Relaxed structures: Al0.4375Ga0.5625As0.5625P0.4375/In0.25Al0.75As0.375P0.625 on GaAs(001)

Each layer is strained to the substrate's lattice, and an alloy is one quasirandom cell.

A superlattice of the two layers (Al28As25Ga15In5P23), relaxed in r2SCAN:
96
Lattice="7.9917 0 0 0 7.9917 0 0 0 33.3253" pbc="T T T"
Ga 4.018 3.985 0.647
Ga 4.015 0.008 0.683
Al 7.979 4.014 0.672
Ga 7.981 7.976 0.706
As 2.005 3.995 2.036
P 2.004 7.99 2.01
P 5.996 7.972 2.045
As 5.995 4.016 2.085
Al 1.997 1.946 3.377
Ga 5.994 1.937 3.404
Ga 1.976 6.045 3.397
Ga 6.025 6.056 3.451
As 0.013 1.974 4.803
As 3.984 1.971 4.802
P 0.022 6.021 4.773
As 3.983 6.02 4.812
Al 0.009 4.055 6.122
Ga 3.994 3.996 6.188
Al 0.048 7.936 6.182
Ga 3.949 7.991 6.246
As 1.978 4.011 7.582
As 6.017 4.011 7.572
P 1.979 7.975 7.578
As 6.012 7.978 7.567
Al 1.95 1.944 8.92
Al 6.043 1.986 8.962
Al 1.999 6.047 8.968
Ga 5.992 6.008 9.002
P 0.013 1.969 10.296
As 3.985 1.974 10.3
P 0.008 6.02 10.297
P 3.988 6.02 10.305
Al 0.015 3.998 11.558
Ga 3.985 4.049 11.627
Ga 3.996 7.942 11.716
Ga 0.001 7.986 11.666
As 1.972 4.011 13.009
As 6.021 4.001 12.973
P 1.978 7.974 13.027
P 6.014 7.981 13.013
Ga 6.002 1.963 14.348
Al 1.987 1.959 14.353
Ga 1.935 6.031 14.407
Ga 6.056 6.023 14.363
As 3.994 2.003 15.747
As 4.018 5.992 15.721
As 0 2.003 15.786
P 7.967 5.995 15.786
Al 7.964 7.95 17.138
Al 4.016 7.98 17.111
Al 4.01 4.013 17.155
Al 7.971 4.045 17.18
P 5.966 3.987 18.535
P 2.018 4.089 18.453
As 2.016 7.895 18.475
As 5.967 0.012 18.566
Al 2.051 5.941 19.92
Al 5.949 5.943 19.897
In 2.072 2.039 19.953
Al 5.919 2.05 19.958
As 7.984 5.972 21.212
As 7.894 2.012 21.343
As 4.019 5.977 21.408
P 4.097 2.011 21.496
Al 4.032 0.021 22.834
Al 4.03 3.973 22.85
In 7.957 4.037 22.914
In 7.957 7.945 22.883
P 2.118 4.081 24.235
P 2.116 7.907 24.231
P 5.873 0.007 24.346
P 5.869 3.99 24.348
Al 2.089 5.989 25.624
Al 5.906 5.988 25.63
In 2.032 2.003 25.678
Al 5.947 2.007 25.683
P 4.008 5.978 27.04
As 7.98 5.978 26.952
P 4.093 2.017 27.149
P 7.887 2.02 27.064
Al 7.947 0.021 28.341
Al 4.022 4.026 28.432
Al 7.955 3.983 28.422
Al 4.027 7.966 28.353
P 1.994 4.072 29.692
As 1.992 7.913 29.677
P 5.986 3.996 29.815
As 5.986 7.99 29.807
Al 1.99 5.957 31.125
In 2.048 2.026 31.194
Al 5.945 2.033 31.199
Al 6 5.956 31.168
As 0.008 5.992 32.572
As 3.988 5.993 32.556
P 4.095 1.996 32.676
As 7.896 1.999 32.653
